Relaxed surfaces of LuNbC2 (R-3m)

Miller indices refer to the conventional cell with roughly a = 3.3 Å, c = 16.5 Å. A slab's termination, or an adsorbate's site, needn't be the most stable one. Unless it was free, the lattice is the bulk crystal's, which may come from another functional.

A (10-14) slab (14 C, 7 Lu and 7 Nb atoms), relaxed in r2SCAN:
28
Lattice="3.2613 0 0 0 6.6132 0 0 0 29.3065" pbc="T T F"
Lu 1.631 1.785 7.639
C 0 3.587 7.646
C 0 0.021 7.761
Nb 1.631 5.098 7.88
C 1.631 5.146 9.934
Nb 0 0.147 10.028
C 1.631 1.646 10.044
Lu 0 3.376 10.033
C 0 0.147 12.249
Lu 1.631 5.011 12.331
Nb 1.631 1.708 12.353
C 0 3.261 12.394
C 1.631 1.75 14.578
Lu 0 0 14.653
Nb 0 3.307 14.653
C 1.631 4.863 14.729
C 0 3.353 16.912
Lu 1.631 1.602 16.975
Nb 1.631 4.905 16.954
C 0 6.466 17.057
Lu 0 3.238 19.274
C 1.631 4.967 19.262
Nb 0 6.466 19.279
C 1.631 1.468 19.372
Nb 1.631 1.515 21.427
C 0 6.592 21.546
C 0 3.026 21.66
Lu 1.631 4.828 21.667
